Relaxed structures from a DFT study of Mo(CO)6 adsorbed on bare cubic TaN(100), distorted

They can include metastable forms and reference structures, such as a clean host or a free molecule. Learned potentials proposed many of the starting structures, and made any amorphous part.

A slab (6 C, 1 Mo, 48 N, 6 O and 48 Ta atoms), relaxed in r2SCAN+rVV10 with the first 32 atoms held:
109
Lattice="12.4087 0 0 0 12.4087 0 0 0 26" pbc="T T F"
N 0 0 5
N 3.102 0 5
N 6.204 0 5
N 9.306 0 5
Ta 1.551 1.551 5
Ta 4.653 1.551 5
Ta 7.755 1.551 5
Ta 10.858 1.551 5
N 0 3.102 5
N 3.102 3.102 5
N 6.204 3.102 5
N 9.306 3.102 5
Ta 1.551 4.653 5
Ta 4.653 4.653 5
Ta 7.755 4.653 5
Ta 10.858 4.653 5
N 0 6.204 5
N 3.102 6.204 5
N 6.204 6.204 5
N 9.306 6.204 5
Ta 1.551 7.755 5
Ta 4.653 7.755 5
Ta 7.755 7.755 5
Ta 10.858 7.755 5
N 0 9.306 5
N 3.102 9.306 5
N 6.204 9.306 5
N 9.306 9.306 5
Ta 1.551 10.858 5
Ta 4.653 10.858 5
Ta 7.755 10.858 5
Ta 10.858 10.858 5
N 4.665 1.369 7.099
N 10.87 1.39 7.128
N 1.539 1.733 7.1
N 7.742 1.711 7.128
Ta 6.061 3.096 7.15
Ta 12.22 3.123 7.112
N 1.565 4.475 7.103
N 7.759 4.477 7.073
N 4.679 4.834 7.115
N 10.863 4.848 7.116
Ta 0.171 6.19 7.141
Ta 6.39 6.201 7.141
N 4.698 7.58 7.133
N 10.862 7.574 7.127
N 1.506 7.93 7.134
N 7.75 7.936 7.127
Ta 6.032 9.32 7.141
Ta 12.223 9.309 7.14
N 1.525 10.676 7.116
N 7.749 10.662 7.116
N 4.64 11.036 7.102
N 10.854 11.033 7.073
Ta 6.393 12.387 7.112
Ta 0.142 0.005 7.15
Ta 9.118 0.003 7.157
Ta 3.247 3.103 7.226
Ta 9.494 3.099 7.157
Ta 3.001 6.216 7.208
Ta 3.204 9.294 7.208
Ta 2.958 12.407 7.226
Ta 9.172 6.182 7.293
Ta 9.44 9.329 7.293
N 9.479 0.022 9.238
Ta 1.636 1.496 9.191
Ta 4.567 1.604 9.191
N 9.133 3.079 9.238
Ta 1.669 4.736 9.201
Ta 4.559 4.66 9.213
Ta 1.656 7.74 9.235
Ta 7.819 7.691 9.222
Ta 4.547 7.768 9.235
Ta 10.793 7.819 9.222
Ta 4.535 10.776 9.2
Ta 1.644 10.853 9.212
N 0.133 3.134 9.251
Ta 10.835 4.583 9.348
Ta 7.799 4.699 9.255
Ta 10.813 10.811 9.255
Ta 7.777 10.926 9.348
N 6.071 12.376 9.251
N 0.043 0.025 9.376
N 6.16 3.076 9.375
N 0.026 6.207 9.382
N 6.179 6.228 9.43
N 0.025 9.283 9.428
N 6.177 9.303 9.381
Ta 7.753 1.363 9.584
Ta 10.86 1.739 9.584
N 3.067 3.117 9.631
N 9.37 6.218 9.595
N 9.242 9.291 9.596
N 3.137 12.393 9.633
N 3.139 6.22 9.761
N 3.064 9.29 9.755
C 7.836 0.143 11.208
C 10.777 2.958 11.208
O 10.989 4.204 11.412
O 7.624 11.306 11.411
O 7.873 4.274 11.485
O 10.739 11.235 11.485
C 8.273 3.21 11.855
C 10.34 12.3 11.854
Mo 9.307 1.55 12.267
C 8.128 0.78 13.729
C 10.485 2.316 13.732
O 7.458 0.354 14.553
O 11.154 2.738 14.558

A slab (6 C, 1 Mo, 48 N, 6 O and 48 Ta atoms), relaxed in r2SCAN+rVV10 with the first 32 atoms held:
109
Lattice="12.4087 0 0 0 12.4087 0 0 0 26" pbc="T T F"
N 0 0 5
N 3.102 0 5
N 6.204 0 5
N 9.306 0 5
Ta 1.551 1.551 5
Ta 4.653 1.551 5
Ta 7.755 1.551 5
Ta 10.858 1.551 5
N 0 3.102 5
N 3.102 3.102 5
N 6.204 3.102 5
N 9.306 3.102 5
Ta 1.551 4.653 5
Ta 4.653 4.653 5
Ta 7.755 4.653 5
Ta 10.858 4.653 5
N 0 6.204 5
N 3.102 6.204 5
N 6.204 6.204 5
N 9.306 6.204 5
Ta 1.551 7.755 5
Ta 4.653 7.755 5
Ta 7.755 7.755 5
Ta 10.858 7.755 5
N 0 9.306 5
N 3.102 9.306 5
N 6.204 9.306 5
N 9.306 9.306 5
Ta 1.551 10.858 5
Ta 4.653 10.858 5
Ta 7.755 10.858 5
Ta 10.858 10.858 5
Ta 0.199 0.025 7.112
Ta 6.367 0.025 7.12
N 10.864 1.327 7.105
N 4.724 1.473 7.104
N 1.587 1.715 7.117
N 7.745 1.756 7.105
Ta 12.237 3.063 7.139
Ta 6.1 3.229 7.145
N 1.552 4.44 7.106
N 7.875 4.492 7.136
N 4.526 4.817 7.051
N 10.909 4.796 7.113
Ta 6.302 6.067 7.142
N 4.671 7.529 7.101
N 10.935 7.592 7.114
N 7.682 7.845 7.149
N 1.492 7.977 7.105
Ta 5.999 9.275 7.117
Ta 12.209 9.329 7.133
N 7.711 10.648 7.122
N 1.555 10.713 7.135
N 4.692 11.016 7.096
N 10.853 11.042 7.107
Ta 9.474 3.083 7.226
Ta 0.185 6.188 7.162
Ta 2.925 6.213 7.224
Ta 9.252 6.208 7.235
Ta 3.23 9.326 7.208
Ta 9.414 9.264 7.189
Ta 9.166 12.407 7.231
Ta 3.062 0.015 7.342
Ta 3.252 3.075 7.325
Ta 10.783 1.542 9.191
Ta 4.63 4.584 9.248
Ta 1.615 4.684 9.206
Ta 7.9 4.769 9.243
Ta 10.763 4.753 9.24
Ta 1.577 7.719 9.191
Ta 10.733 7.662 9.228
Ta 4.528 7.868 9.185
Ta 10.761 10.846 9.184
Ta 7.875 10.939 9.199
Ta 1.573 1.457 9.324
Ta 7.875 1.481 9.254
N 6.272 3.093 9.298
Ta 7.887 7.622 9.25
N 6.181 9.311 9.307
N 12.367 9.301 9.334
Ta 1.625 10.94 9.348
N 6.273 12.393 9.345
N 12.339 12.379 9.342
Ta 4.616 1.513 9.406
N 12.383 3.104 9.353
N 6.202 6.23 9.353
Ta 4.634 10.903 9.394
N 9.311 3.131 9.55
N 0.021 6.213 9.47
N 3.003 3.068 9.573
N 3.132 6.222 9.566
N 3.003 9.328 9.551
N 9.258 9.28 9.56
N 9.387 12.387 9.693
N 9.32 6.201 9.98
N 2.306 0.023 10.627
C 3.695 0.118 10.867
O 4.27 11.269 11.254
O 7.551 1.444 11.523
O 4.786 4.514 11.473
C 4.709 3.383 11.839
C 6.457 1.405 11.972
Mo 4.591 1.609 12.607
C 2.567 1.989 12.841
O 1.459 2.267 12.857
C 4.413 12.191 13.69
C 5.151 2.454 14.338
O 4.322 11.262 14.335
O 5.492 2.984 15.296

A slab (48 N and 48 Ta atoms), relaxed in r2SCAN+rVV10 with the first 32 atoms held:
96
Lattice="12.4087 0 0 0 12.4087 0 0 0 22" pbc="T T F"
N 0 0 5
N 3.102 0 5
N 6.204 0 5
N 9.306 0 5
Ta 1.551 1.551 5
Ta 4.653 1.551 5
Ta 7.755 1.551 5
Ta 10.858 1.551 5
N 0 3.102 5
N 3.102 3.102 5
N 6.204 3.102 5
N 9.306 3.102 5
Ta 1.551 4.653 5
Ta 4.653 4.653 5
Ta 7.755 4.653 5
Ta 10.858 4.653 5
N 0 6.204 5
N 3.102 6.204 5
N 6.204 6.204 5
N 9.306 6.204 5
Ta 1.551 7.755 5
Ta 4.653 7.755 5
Ta 7.755 7.755 5
Ta 10.858 7.755 5
N 0 9.306 5
N 3.102 9.306 5
N 6.204 9.306 5
N 9.306 9.306 5
Ta 1.551 10.858 5
Ta 4.653 10.858 5
Ta 7.755 10.858 5
Ta 10.858 10.858 5
Ta 0.182 -0.001 7.126
Ta 6.387 -0.001 7.125
N 4.676 1.364 7.127
N 10.88 1.364 7.128
N 1.528 1.737 7.128
N 7.732 1.738 7.128
Ta 6.021 3.102 7.125
Ta 12.226 3.102 7.125
N 1.53 4.467 7.127
N 7.734 4.466 7.127
N 4.676 4.839 7.127
N 10.879 4.839 7.128
Ta 0.183 6.204 7.126
Ta 6.388 6.204 7.126
N 4.675 7.569 7.126
N 10.877 7.569 7.127
N 1.53 7.941 7.127
N 7.735 7.941 7.126
Ta 6.021 9.306 7.126
Ta 12.225 9.306 7.125
N 1.528 10.671 7.128
N 7.733 10.671 7.128
N 4.675 11.044 7.127
N 10.879 11.044 7.127
Ta 2.983 -0.001 7.233
Ta 9.188 0 7.234
Ta 3.221 3.102 7.233
Ta 9.425 3.102 7.234
Ta 2.985 6.204 7.234
Ta 9.188 6.204 7.235
Ta 3.22 9.306 7.234
Ta 9.424 9.306 7.236
Ta 1.65 1.498 9.221
Ta 7.855 1.498 9.221
Ta 4.553 1.603 9.22
Ta 10.758 1.603 9.221
Ta 4.553 4.605 9.221
Ta 10.758 4.602 9.222
Ta 1.649 4.707 9.221
Ta 7.852 4.705 9.221
Ta 1.649 7.704 9.222
Ta 7.853 7.704 9.221
Ta 4.554 7.803 9.221
Ta 10.759 7.806 9.221
Ta 4.556 10.804 9.22
Ta 10.759 10.805 9.221
Ta 1.65 10.908 9.221
Ta 7.855 10.907 9.221
N 0.014 0 9.37
N 6.218 -0.001 9.368
N 6.189 3.102 9.369
N 12.395 3.102 9.367
N 0.013 6.204 9.371
N 6.218 6.204 9.371
N 6.19 9.306 9.371
N 12.395 9.306 9.37
N 9.365 -0.001 9.681
N 3.044 3.103 9.679
N 9.247 3.102 9.681
N 3.157 6.204 9.688
N 9.363 6.204 9.683
N 3.047 9.306 9.682
N 9.25 9.306 9.683
N 3.16 12.407 9.681

A slab (6 C, 1 Mo, 48 N, 6 O and 48 Ta atoms), relaxed in rev-vdW-DF2 with the first 32 atoms held:
109
Lattice="12.4534 0 0 0 12.4534 0 0 0 26.0936" pbc="T T F"
N 0 0 5.018
N 3.113 0 5.018
N 6.226 0 5.018
N 9.339 0 5.018
Ta 1.557 1.557 5.018
Ta 4.67 1.557 5.018
Ta 7.783 1.557 5.018
Ta 10.897 1.557 5.018
N 0 3.113 5.018
N 3.113 3.113 5.018
N 6.226 3.113 5.018
N 9.339 3.113 5.018
Ta 1.557 4.67 5.018
Ta 4.67 4.67 5.018
Ta 7.783 4.67 5.018
Ta 10.897 4.67 5.018
N 0 6.226 5.018
N 3.113 6.226 5.018
N 6.226 6.226 5.018
N 9.339 6.226 5.018
Ta 1.557 7.783 5.018
Ta 4.67 7.783 5.018
Ta 7.783 7.783 5.018
Ta 10.897 7.783 5.018
N 0 9.339 5.018
N 3.113 9.339 5.018
N 6.226 9.339 5.018
N 9.339 9.339 5.018
Ta 1.557 10.897 5.018
Ta 4.67 10.897 5.018
Ta 7.783 10.897 5.018
Ta 10.897 10.897 5.018
N 4.69 1.387 7.139
N 1.535 1.727 7.139
N 1.57 4.499 7.139
N 7.8 4.502 7.101
N 10.879 4.853 7.12
N 7.799 10.714 7.119
N 4.654 11.069 7.139
N 10.879 11.065 7.103
Ta 2.979 0.004 7.242
Ta 9.162 0.018 7.181
N 10.912 1.395 7.166
N 7.767 1.719 7.166
Ta 3.246 3.11 7.242
Ta 6.102 3.116 7.19
Ta 9.517 3.096 7.181
Ta 12.277 3.133 7.153
N 4.679 4.841 7.15
Ta 0.144 6.206 7.187
Ta 3.005 6.239 7.233
Ta 6.391 6.219 7.19
N 4.711 7.621 7.164
N 10.906 7.609 7.16
N 1.513 7.946 7.164
N 7.772 7.959 7.16
Ta 3.22 9.329 7.232
Ta 12.287 9.349 7.19
Ta 6.079 9.361 7.187
N 1.546 10.727 7.151
Ta 6.402 12.434 7.152
Ta 0.123 12.452 7.191
Ta 9.2 6.216 7.286
Ta 9.478 9.352 7.287
Ta 1.632 1.512 9.243
Ta 4.59 1.601 9.243
Ta 1.662 4.734 9.248
Ta 4.561 10.834 9.248
N 9.482 0.008 9.277
N 0.123 3.136 9.32
N 9.195 3.11 9.276
Ta 4.597 4.678 9.258
Ta 7.795 4.711 9.291
Ta 7.833 7.74 9.265
Ta 1.639 7.769 9.277
Ta 4.586 7.798 9.277
Ta 10.845 7.832 9.265
Ta 1.627 10.89 9.258
Ta 10.881 10.86 9.294
N 6.1 12.432 9.318
N 0.035 0.024 9.431
N 6.188 3.091 9.43
Ta 10.907 4.622 9.359
Ta 7.77 10.947 9.357
N 0.025 6.234 9.455
N 6.197 6.256 9.49
N 0.027 9.313 9.491
N 6.199 9.335 9.455
Ta 7.782 1.392 9.605
Ta 10.892 1.727 9.609
N 9.382 6.235 9.584
N 9.295 9.334 9.586
N 3.09 3.131 9.652
N 3.144 6.243 9.736
N 3.08 9.325 9.736
N 3.133 12.437 9.653
C 7.9 0.159 11.256
C 10.774 2.96 11.259
O 10.995 4.209 11.44
O 7.679 11.364 11.438
O 7.87 4.297 11.532
O 10.796 11.286 11.541
C 8.274 3.217 11.882
C 10.389 12.362 11.895
Mo 9.326 1.565 12.306
C 8.112 0.839 13.772
C 10.483 2.333 13.797
O 7.413 0.455 14.602
O 11.131 2.757 14.65

A slab (6 C, 1 Mo, 48 N, 6 O and 48 Ta atoms), relaxed in vdW-DF2 with the first 32 atoms held:
109
Lattice="12.7711 0 0 0 12.7711 0 0 0 26.7592" pbc="T T F"
N 0 0 5.146
N 3.193 0 5.146
N 6.385 0 5.146
N 9.578 0 5.146
Ta 1.596 1.596 5.146
Ta 4.789 1.596 5.146
Ta 7.981 1.596 5.146
Ta 11.175 1.596 5.146
N 0 3.193 5.146
N 3.193 3.193 5.146
N 6.385 3.193 5.146
N 9.578 3.193 5.146
Ta 1.596 4.789 5.146
Ta 4.789 4.789 5.146
Ta 7.981 4.789 5.146
Ta 11.175 4.789 5.146
N 0 6.385 5.146
N 3.193 6.385 5.146
N 6.385 6.385 5.146
N 9.578 6.385 5.146
Ta 1.596 7.981 5.146
Ta 4.789 7.981 5.146
Ta 7.981 7.981 5.146
Ta 11.175 7.981 5.146
N 0 9.578 5.146
N 3.193 9.578 5.146
N 6.385 9.578 5.146
N 9.578 9.578 5.146
Ta 1.596 11.175 5.146
Ta 4.789 11.175 5.146
Ta 7.981 11.175 5.146
Ta 11.175 11.175 5.146
Ta 0.147 0.021 7.325
Ta 6.646 0.002 7.336
N 4.861 1.406 7.307
N 11.227 1.493 7.284
N 1.589 1.791 7.338
N 8 1.779 7.303
N 8 4.595 7.263
N 4.849 4.967 7.334
N 11.02 4.966 7.316
Ta 12.585 9.57 7.323
N 7.965 10.964 7.315
N 4.821 11.341 7.309
Ta 9.393 0 7.378
Ta 3.389 3.189 7.404
Ta 6.215 3.196 7.382
Ta 9.783 3.172 7.423
Ta 12.674 3.327 7.355
N 1.715 4.659 7.363
Ta 0.033 6.224 7.363
Ta 6.594 6.386 7.393
N 4.872 7.818 7.351
N 11.185 7.785 7.375
N 1.505 8.052 7.365
N 7.929 8.21 7.357
Ta 3.321 9.547 7.386
Ta 6.164 9.584 7.368
N 1.561 10.982 7.372
N 11.203 11.354 7.351
Ta 3.161 6.401 7.495
Ta 9.369 6.41 7.485
Ta 9.684 9.592 7.511
Ta 3.123 12.765 7.454
N 9.72 0.088 9.527
Ta 1.74 1.474 9.519
Ta 4.65 1.51 9.513
N 0.204 3.199 9.541
N 9.369 3.195 9.528
Ta 8.005 4.827 9.516
Ta 1.774 4.881 9.541
Ta 4.67 4.893 9.545
Ta 8.065 7.981 9.536
Ta 11.056 8.149 9.545
Ta 1.712 11.314 9.534
Ta 4.594 11.26 9.513
N 6.296 12.737 9.531
N 0.057 0.037 9.612
N 6.35 3.143 9.579
Ta 11.217 4.743 9.637
Ta 1.741 7.813 9.55
Ta 4.642 7.856 9.563
N 6.352 9.612 9.575
N 12.721 9.585 9.614
Ta 11.025 11.132 9.553
Ta 7.997 11.163 9.647
N 0.035 6.385 9.652
N 6.38 6.43 9.731
N 3.217 3.2 9.809
N 9.642 6.399 9.804
N 3.131 9.543 9.776
Ta 7.965 1.438 9.932
Ta 11.178 1.88 9.855
N 9.496 9.556 10.012
N 3.201 12.76 10.239
N 3.219 6.381 10.297
C 11.095 3.074 11.546
C 8.09 0.234 11.599
O 7.928 11.728 11.738
O 11.343 4.321 11.76
O 8.082 4.413 11.862
O 11.04 11.691 11.925
C 8.498 3.368 12.285
C 10.622 12.735 12.332
Mo 9.55 1.672 12.72
C 8.339 0.902 14.225
C 10.773 2.478 14.213
O 11.446 2.9 15.046
O 7.662 0.49 15.062

A slab (48 N and 48 Ta atoms), relaxed in rev-vdW-DF2 with the first 32 atoms held:
96
Lattice="12.4534 0 0 0 12.4534 0 0 0 26.0936" pbc="T T F"
N 0 0 5.018
N 3.113 0 5.018
N 6.226 0 5.018
N 9.339 0 5.018
Ta 1.557 1.557 5.018
Ta 4.67 1.557 5.018
Ta 7.783 1.557 5.018
Ta 10.897 1.557 5.018
N 0 3.113 5.018
N 3.113 3.113 5.018
N 6.226 3.113 5.018
N 9.339 3.113 5.018
Ta 1.557 4.67 5.018
Ta 4.67 4.67 5.018
Ta 7.783 4.67 5.018
Ta 10.897 4.67 5.018
N 0 6.226 5.018
N 3.113 6.226 5.018
N 6.226 6.226 5.018
N 9.339 6.226 5.018
Ta 1.557 7.783 5.018
Ta 4.67 7.783 5.018
Ta 7.783 7.783 5.018
Ta 10.897 7.783 5.018
N 0 9.339 5.018
N 3.113 9.339 5.018
N 6.226 9.339 5.018
N 9.339 9.339 5.018
Ta 1.557 10.897 5.018
Ta 4.67 10.897 5.018
Ta 7.783 10.897 5.018
Ta 10.897 10.897 5.018
Ta 0.164 0 7.167
Ta 6.391 0 7.168
N 4.686 1.38 7.158
N 10.912 1.38 7.157
N 1.541 1.733 7.158
N 7.767 1.733 7.157
Ta 6.062 3.113 7.168
Ta 12.289 3.113 7.168
N 1.541 4.494 7.158
N 7.767 4.493 7.157
N 4.686 4.846 7.157
N 10.911 4.846 7.157
Ta 0.164 6.226 7.168
Ta 6.391 6.227 7.168
N 4.686 7.607 7.157
N 10.912 7.606 7.157
N 1.541 7.959 7.157
N 7.768 7.96 7.157
Ta 6.062 9.34 7.168
Ta 12.289 9.34 7.167
N 1.54 10.72 7.158
N 7.768 10.72 7.157
N 4.686 11.073 7.157
N 10.912 11.073 7.157
Ta 2.996 -0.001 7.255
Ta 9.223 0 7.254
Ta 3.23 3.113 7.254
Ta 9.457 3.113 7.255
Ta 2.997 6.227 7.255
Ta 9.223 6.227 7.255
Ta 3.23 9.34 7.254
Ta 9.457 9.34 7.255
Ta 1.641 1.516 9.267
Ta 7.867 1.516 9.267
Ta 4.585 1.596 9.267
Ta 10.812 1.598 9.267
Ta 4.586 4.63 9.267
Ta 10.812 4.63 9.267
Ta 1.641 4.711 9.267
Ta 7.867 4.71 9.267
Ta 1.641 7.742 9.267
Ta 7.867 7.744 9.267
Ta 4.586 7.823 9.267
Ta 10.812 7.824 9.267
Ta 1.641 10.937 9.267
Ta 4.586 10.857 9.267
Ta 7.867 10.936 9.267
Ta 10.812 10.856 9.267
N 0.01 0 9.425
N 6.237 0 9.426
N 6.216 3.113 9.426
N 12.443 3.113 9.425
N 0.01 6.227 9.426
N 6.237 6.227 9.425
N 6.216 9.34 9.426
N 12.443 9.34 9.425
N 3.155 0 9.689
N 9.382 0 9.687
N 3.072 3.113 9.687
N 9.298 3.113 9.689
N 3.155 6.226 9.689
N 9.381 6.227 9.687
N 3.072 9.34 9.687
N 9.298 9.34 9.689

A slab (48 N and 48 Ta atoms), relaxed in vdW-DF2 with the first 32 atoms held:
96
Lattice="12.7711 0 0 0 12.7711 0 0 0 26.7592" pbc="T T F"
N 0 0 5.146
N 3.193 0 5.146
N 6.385 0 5.146
N 9.578 0 5.146
Ta 1.596 1.596 5.146
Ta 4.789 1.596 5.146
Ta 7.981 1.596 5.146
Ta 11.175 1.596 5.146
N 0 3.193 5.146
N 3.193 3.193 5.146
N 6.385 3.193 5.146
N 9.578 3.193 5.146
Ta 1.596 4.789 5.146
Ta 4.789 4.789 5.146
Ta 7.981 4.789 5.146
Ta 11.175 4.789 5.146
N 0 6.385 5.146
N 3.193 6.385 5.146
N 6.385 6.385 5.146
N 9.578 6.385 5.146
Ta 1.596 7.981 5.146
Ta 4.789 7.981 5.146
Ta 7.981 7.981 5.146
Ta 11.175 7.981 5.146
N 0 9.578 5.146
N 3.193 9.578 5.146
N 6.385 9.578 5.146
N 9.578 9.578 5.146
Ta 1.596 11.175 5.146
Ta 4.789 11.175 5.146
Ta 7.981 11.175 5.146
Ta 11.175 11.175 5.146
N 4.852 1.389 7.324
N 7.92 1.801 7.325
Ta 12.698 3.321 7.333
N 7.931 4.618 7.33
N 4.841 4.958 7.33
Ta 0.072 6.256 7.332
N 4.851 7.776 7.324
N 7.92 8.189 7.322
Ta 12.698 9.703 7.331
N 7.93 11.006 7.331
N 4.841 11.343 7.332
Ta 0.074 12.646 7.331
Ta 6.628 0.012 7.378
Ta 9.397 0.029 7.406
N 11.227 1.496 7.354
N 1.546 1.696 7.353
Ta 3.376 3.161 7.406
Ta 6.144 3.179 7.377
N 1.687 4.627 7.386
N 11.084 4.95 7.385
Ta 6.627 6.398 7.377
Ta 9.394 6.416 7.407
N 11.225 7.881 7.353
N 1.543 8.081 7.353
Ta 3.374 9.549 7.407
Ta 6.144 9.565 7.378
N 1.682 11.013 7.392
N 11.09 11.336 7.391
Ta 9.628 3.207 7.509
Ta 3.143 6.369 7.508
Ta 9.628 9.595 7.509
Ta 3.143 12.754 7.509
Ta 1.741 1.438 9.542
Ta 4.64 1.466 9.545
Ta 8.133 1.727 9.547
Ta 11.03 1.753 9.542
Ta 8.126 4.69 9.55
Ta 4.646 4.888 9.549
Ta 1.74 7.824 9.541
Ta 4.638 7.851 9.546
Ta 8.132 8.11 9.545
Ta 11.03 8.14 9.542
N 6.375 3.196 9.593
N 12.738 3.194 9.6
Ta 11.029 4.651 9.574
Ta 1.743 4.926 9.575
N 0.033 6.381 9.6
N 6.396 6.381 9.592
N 6.375 9.583 9.592
N 12.736 9.582 9.601
Ta 11.028 11.037 9.576
Ta 8.126 11.073 9.551
Ta 1.745 11.311 9.577
Ta 4.646 11.275 9.552
N 0.035 12.766 9.601
N 6.396 12.767 9.592
N 9.615 0.017 9.791
N 3.156 3.175 9.79
N 9.615 6.402 9.789
N 3.157 9.56 9.791
N 9.559 3.202 10.296
N 3.212 6.376 10.295
N 9.559 9.585 10.296
N 3.213 12.764 10.297
